Relaxed surfaces of Ba2SbH (R-3m)

Miller indices refer to the conventional cell with roughly a = 4.9 Å, c = 18.4 Å. A slab's termination, or an adsorbate's site, needn't be the most stable one. Unless it was free, the lattice is the bulk crystal's, which may come from another functional.

A (0001) slab (12 Ba, 6 H and 6 Sb atoms), relaxed in r2SCAN+rVV10 with the first 14 atoms held:
24
Lattice="5.1273 0 0 0 8.8808 0 0 0 33.0046" pbc="T T F"
Ba 0 0 12.463
Ba 2.564 4.44 12.463
H 0 2.96 13.635
H 2.564 7.401 13.635
Ba 2.564 1.48 14.807
Ba 0 5.921 14.807
Sb 0 0 16.502
Sb 2.564 4.44 16.502
Ba 0 2.96 18.197
Ba 2.564 7.401 18.197
H 2.564 1.48 19.37
H 0 5.921 19.37
Ba 0 0 20.542
Ba 2.564 4.44 20.542
H 0 0.2 7.954
Ba 2.564 7.661 8.927
Ba 0 2.698 9.081
Sb 0 5.888 10.624
Sb 2.564 1.507 10.883
Sb 2.564 7.374 22.121
Sb 0 2.992 22.381
Ba 0 6.183 23.923
Ba 2.564 1.22 24.077
H 0 8.681 25.05

A (10-17) slab (28 Ba, 14 H and 14 Sb atoms), relaxed in r2SCAN+rVV10 with the first 22 atoms held:
56
Lattice="10.2547 0 0 -2.5637 11.8422 0 0 0 30.8526" pbc="T T F"
Ba 2.564 10.073 12.51
Ba 7.691 10.073 12.51
Sb 0 7.957 13.276
Sb 5.127 7.957 13.276
Ba 2.564 5.841 14.042
Ba 7.691 5.841 14.042
H 0 3.979 14.351
H 5.127 3.979 14.351
Ba 2.564 2.116 14.66
Ba 7.691 2.116 14.66
Sb 0 0 15.426
Sb 5.127 0 15.426
Ba 0 9.726 16.193
Ba 5.127 9.726 16.193
H 2.564 7.864 16.501
H 7.691 7.864 16.501
Ba 0 6.001 16.81
Ba 5.127 6.001 16.81
Sb 2.564 3.885 17.577
Sb 7.691 3.885 17.577
Ba 0 1.769 18.343
Ba 5.127 1.769 18.343
H 0.096 4.736 7.862
Ba 2.273 3.002 7.977
Ba 8.174 2.977 7.964
Sb 5.236 1.217 8.146
Sb 0.115 0.557 8.94
Ba 0.481 10.821 9.218
Ba 4.967 10.714 9.378
H 2.571 9.038 9.847
H 6.573 8.678 9.901
Ba 0.117 6.351 10.182
Ba 5.212 6.489 10.337
Sb 7.762 4.31 11.049
Sb 2.597 4.26 11.094
Ba 5.197 2.106 11.49
H 3.321 0.022 11.617
H 7.235 0.061 11.813
Ba 0.009 2.257 11.861
Ba 2.555 9.585 18.992
H 5.583 11.781 19.04
H -0.757 11.82 19.235
Ba 7.621 9.736 19.363
Sb 5.057 7.532 19.803
Sb -0.034 7.582 19.759
Ba 7.606 5.354 20.516
Ba 2.447 5.491 20.67
H -0.007 2.804 21.005
H 6.245 3.164 20.951
Ba 7.851 1.128 21.475
Ba 2.082 1.021 21.634
Sb 2.449 11.285 21.912
Sb 7.582 10.626 22.707
Ba 0.291 8.84 22.875
Ba 4.645 8.866 22.889
H 2.467 7.106 22.99

A (0001) slab (16 Ba, 8 H and 8 Sb atoms), relaxed in r2SCAN+rVV10 with the first 10 atoms held:
32
Lattice="5.1273 0 0 0 8.8808 0 0 0 38.7394" pbc="T T F"
Sb 0 0 16.502
Sb 2.564 4.44 16.502
Ba 0 2.96 18.197
Ba 2.564 7.401 18.197
H 2.564 1.48 19.37
H 0 5.921 19.37
Ba 0 0 20.542
Ba 2.564 4.44 20.542
Sb 0 2.96 22.237
Sb 2.564 7.401 22.237
H 0 0.195 7.784
Ba 2.564 7.709 8.688
Ba 0 2.564 9.089
Sb 0 5.853 10.26
Sb 2.564 1.388 10.947
Ba 2.564 4.576 12.213
Ba 0 8.517 12.374
H 2.564 7.148 13.466
H 0 3.379 13.568
Ba 2.564 1.552 14.757
Ba 0 5.825 14.847
Ba 2.564 1.575 23.893
Ba 0 5.849 23.982
H 2.564 4.021 25.171
H 0 0.252 25.273
Ba 2.564 7.764 26.365
Ba 0 2.825 26.526
Sb 0 6.012 27.792
Sb 2.564 1.547 28.479
Ba 2.564 4.837 29.651
Ba 0 8.573 30.052
H 2.564 7.205 30.955
